Relaxed point defects in LuVO4 (I41/a)

Each is one defect in a periodic cell, named by the atoms that it adds and removes. Nearby atoms may have rearranged, and its site needn't be the most stable one. Unless it was free, the lattice is the bulk crystal's, which may come from another functional.

N in place of one O atom (Lu10NO39V10, atomic moments summing to 0.7 μB), loosely relaxed in r2SCAN:
60
Lattice="7.4544 2.4848 -5.4959 -2.4848 7.4544 -5.4959 7.4544 2.4848 5.4959" pbc="T T T"
O 4.203 7.369 -7.78
N 5.705 9.932 -7.788
Lu 7.47 6.198 -6.878
V 4.954 8.618 -6.831
O 1.276 7.94 -5.98
O 6.283 7.903 -5.964
O 3.701 9.459 -5.984
O 8.677 9.451 -5.968
O -1.262 6.95 -5.05
O 6.247 5.443 -5.037
O 1.292 5.463 -5.017
O 3.71 6.987 -5.046
O 8.679 6.958 -5.037
O 11.222 10.425 -5.03
Lu 7.462 3.72 -4.161
Lu 2.492 3.725 -4.126
V 0.003 6.204 -4.139
V 4.974 6.206 -4.148
V 9.948 6.207 -4.132
Lu 2.477 8.699 -4.13
Lu 7.458 8.687 -4.132
V 9.942 11.177 -4.134
O 5.703 2.529 -3.25
O 4.217 4.948 -3.235
O 9.191 4.944 -3.232
O -0.765 4.95 -3.223
O 0.714 7.487 -3.215
O 5.728 7.46 -3.227
O 10.692 7.485 -3.234
O 9.179 9.913 -3.227
O 3.238 2.519 -2.279
O 1.73 4.94 -2.282
O 6.723 4.891 -2.276
O 11.677 4.943 -2.288
O 3.224 7.485 -2.291
O 8.208 7.474 -2.286
O 13.189 7.472 -2.287
O 6.701 9.893 -2.285
V 2.49 1.231 -1.394
Lu 4.97 3.723 -1.385
Lu 9.956 3.742 -1.366
V 2.485 6.21 -1.381
V 7.458 6.195 -1.392
V 12.43 6.209 -1.381
Lu 4.971 8.677 -1.392
Lu 9.938 8.684 -1.386
O 1.224 1.984 -0.488
O 13.708 5.444 -0.5
O 3.767 5.459 -0.492
O 8.733 5.467 -0.479
O 6.189 6.945 -0.489
O 11.159 6.969 -0.478
O 3.772 2.974 0.467
O 8.737 2.974 0.475
O 6.188 4.472 0.47
O 11.154 4.486 0.466
V 7.459 3.72 1.371
Lu 4.965 6.206 1.37
O 6.705 2.434 2.256
O 8.211 5.001 2.263

N in place of one O atom (Lu10NO39V10, charge +2, atomic moments summing to 0.8 μB), loosely relaxed in r2SCAN:
60
Lattice="7.4544 2.4848 -5.4959 -2.4848 7.4544 -5.4959 7.4544 2.4848 5.4959" pbc="T T T"
N 4.894 9.733 -8.013
O 4.037 7.321 -7.763
Lu 7.509 6.225 -6.942
V 4.683 8.384 -6.594
O 6.259 7.984 -6.064
O 1.236 7.911 -5.979
O 8.637 9.438 -5.976
O 6.294 5.53 -5.068
O 3.78 7.101 -5.149
O 1.303 5.482 -4.958
O 8.65 6.947 -5.011
O -1.307 6.992 -5.032
O 11.155 10.483 -4.908
Lu 7.591 3.899 -4.273
V 4.984 6.209 -4.177
Lu 7.404 8.654 -4.156
Lu 2.523 3.735 -4.105
V -0.045 6.216 -4.137
V 9.944 6.227 -4.114
Lu 2.41 8.728 -4.094
V 9.908 11.14 -3.955
O 5.676 7.472 -3.258
O 9.116 9.806 -3.256
O 9.252 4.915 -3.207
O -0.796 4.962 -3.223
O 4.27 4.956 -3.243
O 10.685 7.467 -3.184
O 6.171 2.5 -3.104
O 0.581 7.486 -3.147
O 3.554 2.393 -2.411
O 1.795 4.899 -2.266
O 6.754 4.935 -2.259
O 8.146 7.442 -2.286
O 3.186 7.498 -2.286
O 13.216 7.511 -2.296
O 6.703 9.879 -2.298
O 11.713 4.958 -2.229
V 2.56 1.223 -1.486
V 2.463 6.226 -1.369
V 12.476 6.255 -1.367
Lu 4.954 8.709 -1.377
Lu 4.968 3.841 -1.306
Lu 10.027 3.804 -1.31
V 7.446 6.197 -1.321
Lu 9.842 8.563 -1.35
O 1.358 2.055 -0.575
O 8.804 5.507 -0.46
O 13.764 5.52 -0.488
O 6.157 6.991 -0.464
O 6.042 2.054 -0.412
O 3.755 5.531 -0.443
O 11.221 7.003 -0.421
O 8.703 2.97 0.387
O 3.772 3.028 0.475
O 6.241 4.545 0.48
O 11.283 4.485 0.515
V 7.484 3.726 1.366
Lu 4.959 6.207 1.392
O 6.709 2.455 2.244
O 8.316 4.956 2.283

N in place of one O atom (Lu28NO111V28, charge -1), relaxed in r2SCAN:
168
Lattice="0 -4.9696 -10.9919 -2.4848 12.424 -5.4959 12.424 -2.4848 5.4959" pbc="T T T"
V -0.017 6.213 -15.061
O -0.716 4.854 -14.243
O 1.736 4.934 -13.25
N -1.724 7.396 -13.29
V 2.498 6.211 -12.362
Lu -0.01 3.731 -12.347
O 3.761 0.483 -11.468
O 1.217 1.983 -11.461
O 3.769 5.454 -11.463
O 1.237 6.963 -11.453
O -1.158 5.406 -11.418
O 3.769 -2 -10.514
O 1.217 -0.5 -10.519
O -1.202 2.934 -10.502
O 3.766 2.964 -10.511
O 8.725 2.976 -10.531
O 1.237 4.462 -10.506
O 6.171 4.468 -10.526
O -1.208 7.931 -10.503
Lu 0.022 -3.773 -9.589
V 2.494 -1.246 -9.618
Lu 0.01 1.226 -9.611
Lu 4.972 1.235 -9.613
Lu 9.927 1.255 -9.598
V 2.5 3.715 -9.601
V 7.45 3.719 -9.624
Lu -0.005 6.187 -9.629
Lu 4.982 6.203 -9.612
O 8.158 5.024 -8.753
O 3.288 -4.926 -8.719
O 1.74 -2.509 -8.716
O 6.71 -2.524 -8.715
O 3.242 0.03 -8.717
O 8.206 0.014 -8.718
O 1.735 2.441 -8.711
O 6.688 2.448 -8.723
O 3.247 4.999 -8.709
O 1.736 7.416 -8.714
O -1.728 9.958 -8.72
O 5.745 -4.94 -7.763
O 4.223 -2.515 -7.767
O 9.193 -2.53 -7.763
O 0.759 0.027 -7.762
O 5.728 0.028 -7.765
O 10.698 0.001 -7.763
O -0.747 2.44 -7.759
O 9.187 2.426 -7.791
O 4.21 2.45 -7.767
O 0.76 4.988 -7.766
O 5.719 5 -7.755
O -0.744 7.403 -7.763
O 4.218 7.418 -7.761
O 0.751 9.968 -7.761
Lu 2.458 -3.77 -6.888
Lu 7.463 -3.73 -6.862
V 9.945 -1.26 -6.857
V 0 -1.246 -6.865
V 4.975 -1.246 -6.868
Lu 2.489 1.234 -6.864
Lu 7.487 1.265 -6.881
V 0.002 3.718 -6.865
V 4.964 3.724 -6.866
Lu 2.482 6.211 -6.863
Lu 7.479 6.189 -6.855
V -0.005 8.689 -6.87
V 4.969 8.694 -6.864
V 9.966 3.726 -6.846
O 11.225 -6.973 -5.977
O 8.674 -5.463 -5.964
O 1.272 -2.006 -5.969
O 6.249 -2.002 -5.968
O 11.222 -2.019 -5.964
O 3.697 -0.495 -5.968
O 8.668 -0.493 -5.971
O 1.274 2.963 -5.964
O 6.232 2.967 -5.967
O 3.688 4.477 -5.966
O 8.622 4.503 -5.96
O 1.269 7.945 -5.961
O 6.24 7.942 -5.966
O -1.292 9.426 -5.986
O 3.691 9.447 -5.967
O 6.257 -4.486 -5.011
O 11.218 -4.497 -5.01
O 3.698 -2.985 -5.017
O 8.672 -2.975 -5.018
O 1.277 0.478 -5.018
O 6.249 0.486 -5.02
O 3.694 1.99 -5.019
O 8.666 1.989 -5.013
O 1.271 5.45 -5.021
O 6.225 5.461 -5.016
O -1.274 6.956 -5.009
O 3.684 6.966 -5.013
O 8.664 6.98 -5.009
O 1.259 10.449 -4.997
O -1.243 11.907 -5.046
V 4.973 -3.736 -4.119
V 9.947 -3.735 -4.119
Lu 2.49 -1.258 -4.123
Lu 7.458 -1.244 -4.122
V 0.002 1.231 -4.121
V 4.975 1.238 -4.124
V 9.951 1.238 -4.128
Lu 2.484 3.723 -4.121
Lu 7.473 3.737 -4.142
V -0.001 6.201 -4.114
V 4.958 6.213 -4.115
V 9.936 6.203 -4.125
Lu 2.468 8.704 -4.117
Lu 7.451 8.694 -4.122
O 9.185 -4.997 -3.217
O 5.721 -2.457 -3.22
O 10.695 -2.457 -3.218
O 4.221 -0.039 -3.225
O 9.188 -0.029 -3.224
O 0.755 2.504 -3.22
O 5.726 2.512 -3.227
O 10.695 2.495 -3.201
O -0.748 4.918 -3.219
O 4.21 4.934 -3.217
O 9.192 4.937 -3.209
O 0.764 7.461 -3.212
O 5.72 7.486 -3.22
O 4.215 9.902 -3.22
O 11.673 -4.997 -2.272
O 8.205 -2.453 -2.266
O 1.737 -0.039 -2.279
O 6.702 -0.037 -2.27
O 3.237 2.516 -2.275
O 8.207 2.519 -2.27
O 1.731 4.924 -2.268
O 6.7 4.935 -2.276
O 3.238 7.482 -2.27
O 8.207 7.481 -2.272
O 6.702 9.903 -2.272
Lu 4.963 -1.247 -1.365
Lu 9.939 -1.246 -1.376
V 2.491 1.234 -1.378
V 7.461 1.239 -1.378
Lu 0.005 3.708 -1.366
Lu 4.972 3.719 -1.378
Lu 9.942 3.723 -1.365
V 2.485 6.203 -1.375
V 7.455 6.205 -1.375
Lu 4.971 8.688 -1.371
Lu 9.945 8.685 -1.38
O 11.148 -2.973 -0.472
O 3.778 0.499 -0.49
O 8.734 0.486 -0.476
O 1.222 1.98 -0.468
O 6.189 1.993 -0.477
O 11.153 1.987 -0.469
O 8.721 5.45 -0.469
O 6.178 6.953 -0.477
O 8.727 -1.997 0.477
O 6.185 -0.493 0.478
O 11.151 -0.497 0.48
O 8.734 2.964 0.477
O 6.179 4.472 0.476
V 7.454 -1.247 1.38
Lu 4.978 1.24 1.377
Lu 9.942 1.234 1.38
V 7.456 3.717 1.371
O 11.673 -2.527 2.272
O 8.214 0.026 2.275
O 10.697 0.02 3.226
V 9.944 -1.252 4.127

N in place of one O atom (Lu28NO111V28, charge +1), loosely relaxed in r2SCAN:
168
Lattice="0 -4.9696 -10.9919 -2.4848 12.424 -5.4959 12.424 -2.4848 5.4959" pbc="T T T"
O -0.832 4.681 -14.295
O -0.097 7.151 -13.878
N -1.453 7.376 -13.45
O 1.662 4.93 -13.234
Lu -0.021 3.654 -12.359
Lu 4.964 3.734 -12.362
V 2.427 6.196 -12.348
O 3.751 0.497 -11.466
O 1.209 1.975 -11.453
O -1.17 5.439 -11.519
O 3.76 5.486 -11.492
O 1.205 6.996 -11.42
O 3.768 -1.976 -10.533
O 1.199 -0.5 -10.506
O 8.7 2.947 -10.535
O -1.222 2.966 -10.514
O 3.761 2.989 -10.51
O 1.217 4.478 -10.52
O 6.196 4.483 -10.506
O -1.194 7.952 -10.492
Lu -0.004 -3.693 -9.651
V 2.488 -1.24 -9.621
Lu -0.004 1.234 -9.605
Lu 4.962 1.253 -9.617
V 2.483 3.729 -9.607
V 7.469 3.729 -9.606
Lu 0.004 6.205 -9.616
Lu 4.969 6.212 -9.618
O 1.768 -2.523 -8.716
O 6.687 -2.539 -8.734
O 3.235 0.032 -8.716
O 8.155 -0.005 -8.703
O 6.708 2.447 -8.723
O 1.733 2.451 -8.711
O 3.235 5.013 -8.716
O 8.282 4.974 -8.696
O 1.716 7.439 -8.685
O -1.724 9.961 -8.676
O 5.526 -4.954 -7.854
O 4.214 -2.557 -7.783
O 9.152 -2.555 -7.752
O 0.751 0.025 -7.759
O 5.701 0.022 -7.77
O 10.654 -0.042 -7.774
O 9.191 2.396 -7.772
O -0.756 2.455 -7.769
O 4.225 2.457 -7.765
O 0.748 5.008 -7.766
O 5.739 5.002 -7.781
O 4.215 7.432 -7.772
O -0.76 7.453 -7.739
O 0.768 9.994 -7.724
Lu 7.408 -3.751 -6.871
V 4.951 -1.255 -6.884
V -0.008 -1.237 -6.858
Lu 2.487 1.248 -6.865
Lu 7.443 1.238 -6.86
V -0.002 3.729 -6.869
V 4.981 3.735 -6.874
V 9.986 3.685 -6.924
Lu 2.489 6.211 -6.864
Lu 7.466 6.214 -6.877
V 0.016 8.709 -6.851
V 4.959 8.704 -6.862
Lu 2.491 -3.622 -6.752
V 9.903 -1.283 -6.847
O 11.182 -6.956 -5.979
O 8.638 -5.457 -5.981
O 6.222 -1.999 -5.978
O 11.201 -2.006 -5.958
O 3.679 -0.509 -5.978
O 8.641 -0.492 -5.959
O 1.273 2.979 -5.969
O 6.261 2.986 -5.978
O 3.708 4.485 -5.972
O 8.762 4.527 -6.024
O 6.238 7.949 -5.974
O 3.687 9.462 -5.954
O 1.256 -1.965 -5.916
O 1.287 7.984 -5.946
O -1.165 9.561 -5.86
O -1.373 11.94 -5.107
O 6.222 -4.477 -5.019
O 11.193 -4.47 -5.036
O 8.638 -2.981 -5.029
O 3.691 -2.939 -4.961
O 1.272 0.507 -5.016
O 6.231 0.49 -5.019
O 3.699 1.991 -5.018
O 8.675 2.01 -5.034
O 1.272 5.461 -5.027
O 6.261 5.464 -5.03
O -1.267 6.975 -5.035
O 3.695 6.969 -5.022
O 8.672 6.977 -5.014
O 1.306 10.515 -4.901
V -0.244 10.907 -4.294
V 4.969 -3.723 -4.092
V 9.923 -3.723 -4.133
Lu 2.475 -1.207 -4.082
Lu 7.446 -1.244 -4.127
V 9.932 1.243 -4.123
V -0.008 1.252 -4.122
V 4.972 1.251 -4.11
Lu 2.483 3.726 -4.122
Lu 7.474 3.738 -4.147
V -0.011 6.196 -4.127
V 4.976 6.212 -4.135
V 9.944 6.222 -4.113
Lu 2.493 8.682 -4.088
Lu 7.44 8.7 -4.131
O 9.2 -5.012 -3.232
O 5.727 -2.451 -3.201
O 10.682 -2.462 -3.22
O 4.22 -0.02 -3.199
O 9.172 -0.023 -3.219
O 0.746 2.521 -3.222
O 5.733 2.533 -3.232
O 10.693 2.524 -3.238
O -0.766 4.92 -3.235
O 4.214 4.945 -3.232
O 9.194 4.937 -3.235
O 0.765 7.436 -3.205
O 5.707 7.49 -3.231
O 4.186 9.917 -3.218
O 11.706 -5.024 -2.261
O 8.2 -2.451 -2.269
O 1.724 -0.021 -2.265
O 6.699 -0.022 -2.278
O 3.243 2.501 -2.268
O 8.213 2.52 -2.286
O 1.734 4.922 -2.268
O 6.701 4.944 -2.293
O 3.232 7.495 -2.26
O 8.184 7.484 -2.294
O 6.683 9.908 -2.284
Lu 4.981 -1.22 -1.357
Lu 9.932 -1.236 -1.378
V 2.479 1.244 -1.358
V 7.46 1.25 -1.388
Lu -0.015 3.733 -1.383
Lu 4.961 3.748 -1.397
Lu 9.947 3.717 -1.385
V 2.479 6.206 -1.377
V 7.441 6.215 -1.387
Lu 9.89 8.711 -1.402
O 11.132 -2.971 -0.485
O 8.723 0.502 -0.479
O 1.203 2.012 -0.483
O 6.188 2.021 -0.487
O 11.145 1.994 -0.475
O 8.732 5.45 -0.51
O 6.165 6.958 -0.488
O 3.722 0.49 -0.403
O 8.715 -1.984 0.477
O 6.178 -0.465 0.455
O 11.14 -0.488 0.471
O 8.731 2.982 0.474
O 6.172 4.484 0.464
Lu 5.014 1.304 1.304
V 7.428 -1.248 1.367
Lu 9.926 1.233 1.379
V 7.432 3.709 1.355
Lu 9.835 6.115 1.366
O 11.662 -2.517 2.261
O 8.153 0.025 2.282
O 10.672 0.028 3.209
V 9.913 -1.238 4.111

N in place of one O atom (Lu28NO111V28, charge +3), relaxed in r2SCAN:
168
Lattice="0 -4.9696 -10.9919 -2.4848 12.424 -5.4959 12.424 -2.4848 5.4959" pbc="T T T"
V -0.041 6.195 -15.11
O -0.8 4.948 -14.186
O 1.73 4.933 -13.269
Lu 0.099 3.655 -12.437
V 2.504 6.202 -12.372
N -1.343 6.902 -11.921
O 3.752 0.478 -11.467
O 1.219 1.945 -11.477
O 3.78 5.467 -11.48
O -1.081 5.584 -11.477
O 1.288 6.953 -11.394
O -1.248 7.684 -10.718
O 3.727 -2.019 -10.513
O 1.186 -0.55 -10.489
O 3.77 2.973 -10.521
O 8.71 2.951 -10.501
O -1.16 3.052 -10.525
O 1.231 4.422 -10.518
O 6.221 4.492 -10.509
Lu -0.081 -3.633 -9.714
V 2.459 -1.299 -9.587
Lu 0.036 1.202 -9.618
Lu 4.951 1.233 -9.645
V 2.505 3.689 -9.597
V 7.47 3.737 -9.586
Lu 4.97 6.2 -9.637
Lu 0.204 6.148 -9.491
O -1.753 9.846 -8.764
O 3.149 -4.969 -8.662
O 1.718 -2.615 -8.687
O 6.702 -2.527 -8.75
O 3.216 -0.012 -8.719
O 8.192 0.021 -8.733
O 1.743 2.403 -8.714
O 6.685 2.45 -8.717
O 3.235 4.995 -8.727
O 8.316 4.987 -8.698
O 1.788 7.427 -8.657
O 5.697 -4.926 -7.777
O 4.253 -2.525 -7.808
O 9.181 -2.478 -7.773
O 0.758 -0.056 -7.755
O 5.674 0.015 -7.806
O 10.691 0.068 -7.765
O 4.213 2.428 -7.769
O 9.085 2.439 -7.756
O -0.767 2.459 -7.805
O 5.734 4.973 -7.797
O -0.75 7.412 -7.818
O 4.248 7.41 -7.767
O 0.735 9.95 -7.775
O 0.804 4.951 -7.731
Lu 2.663 -3.673 -6.863
Lu 7.455 -3.722 -6.898
V 4.961 -1.252 -6.878
V 9.926 -1.208 -6.873
Lu 7.317 1.134 -6.917
Lu 2.476 1.212 -6.87
V 4.973 3.703 -6.883
Lu 7.341 6.278 -6.926
V -0.009 8.679 -6.874
V 4.953 8.722 -6.887
V 0.002 -1.306 -6.841
V 0.004 3.687 -6.847
Lu 2.527 6.199 -6.832
V 9.486 3.309 -6.395
O 11.192 -6.955 -5.993
O 8.652 -5.44 -5.988
O 6.247 -1.977 -5.989
O 11.212 -1.94 -5.982
O 3.67 -0.541 -5.978
O 1.26 2.919 -5.951
O 6.239 2.945 -5.962
O 3.705 4.442 -5.977
O 8.46 4.582 -5.978
O 1.255 7.93 -5.969
O 6.218 7.986 -5.97
O -1.279 9.461 -5.982
O 3.672 9.455 -5.989
O 1.218 -2.153 -5.895
O 8.688 -0.399 -5.94
O 11.18 -4.436 -5.075
O 8.66 -2.927 -5.06
O 8.83 2.172 -5.11
O -1.274 6.96 -5.054
O 6.267 -4.455 -5.011
O 3.698 -2.991 -4.999
O 1.258 0.426 -5.039
O 6.244 0.487 -5.017
O 3.687 1.951 -5.023
O 1.277 5.424 -5.033
O 6.179 5.488 -5.03
O 3.671 6.966 -5.009
O 8.576 6.98 -4.999
O 1.247 10.428 -5.015
O -1.362 11.955 -4.919
V 9.916 -3.686 -4.155
V 0.003 6.195 -4.158
V 9.858 6.212 -4.214
V 4.998 -3.732 -4.102
Lu 2.475 -1.256 -4.111
Lu 7.441 -1.247 -4.128
V -0.005 1.213 -4.141
V 4.952 1.223 -4.11
V 10.028 1.218 -4.069
Lu 2.482 3.698 -4.118
Lu 7.3 3.768 -4.069
V 4.933 6.227 -4.092
Lu 2.485 8.71 -4.137
Lu 7.399 8.738 -4.104
O 9.186 -4.987 -3.273
O 9.174 4.929 -3.319
O 0.761 7.467 -3.25
O 5.727 -2.448 -3.218
O 10.698 -2.448 -3.239
O 4.205 -0.057 -3.225
O 9.196 -0.012 -3.236
O 0.746 2.478 -3.235
O 5.685 2.503 -3.202
O 10.755 2.523 -3.233
O -0.76 4.944 -3.247
O 4.203 4.924 -3.212
O 5.712 7.497 -3.21
O 4.207 9.917 -3.227
O 11.679 -5.07 -2.253
O 8.212 -2.445 -2.303
O 1.714 -0.086 -2.258
O 6.705 -0.032 -2.287
O 3.225 2.482 -2.28
O 8.217 2.505 -2.345
O 1.731 4.909 -2.285
O 6.686 4.948 -2.271
O 3.234 7.482 -2.279
O 8.202 7.485 -2.276
O 6.682 9.925 -2.284
Lu 9.935 -1.264 -1.369
Lu 4.947 -1.24 -1.367
V 2.457 1.221 -1.385
V 7.454 1.249 -1.401
Lu -0.012 3.742 -1.411
Lu 4.938 3.716 -1.356
Lu 9.936 3.722 -1.389
V 2.497 6.186 -1.4
V 7.441 6.226 -1.366
Lu 4.974 8.698 -1.377
Lu 9.907 8.703 -1.345
O 11.14 -3.019 -0.493
O 3.713 0.472 -0.456
O 8.732 0.499 -0.512
O 1.177 1.989 -0.512
O 6.181 1.99 -0.491
O 11.152 1.987 -0.489
O 8.736 5.453 -0.51
O 6.171 6.969 -0.47
O 8.729 2.973 0.442
O 8.714 -1.973 0.462
O 6.164 -0.492 0.463
O 11.148 -0.511 0.452
O 6.173 4.474 0.458
Lu 4.965 1.219 1.341
V 7.449 3.713 1.343
Lu 9.941 6.178 1.338
V 7.439 -1.233 1.368
Lu 9.928 1.238 1.356
O 11.667 -2.541 2.261
O 8.192 0.046 2.259
O 10.679 0.043 3.196
V 9.919 -1.22 4.1
